Relaxed crystal structures

BaGa2Se4 (I-4), relaxed in r2SCAN+rVV10:
{"group": "I-4", "cell": {"a": 6.977, "c": 8.439}, "sites": [["Ba", "2a", 0, 0, 0], ["Ga", "2b", 0, 0, 0.5], ["Ga", "2c", 0, 0.5, 0.25], ["Se", "8g", 0.2782, 0.3203, 0.1588]]}
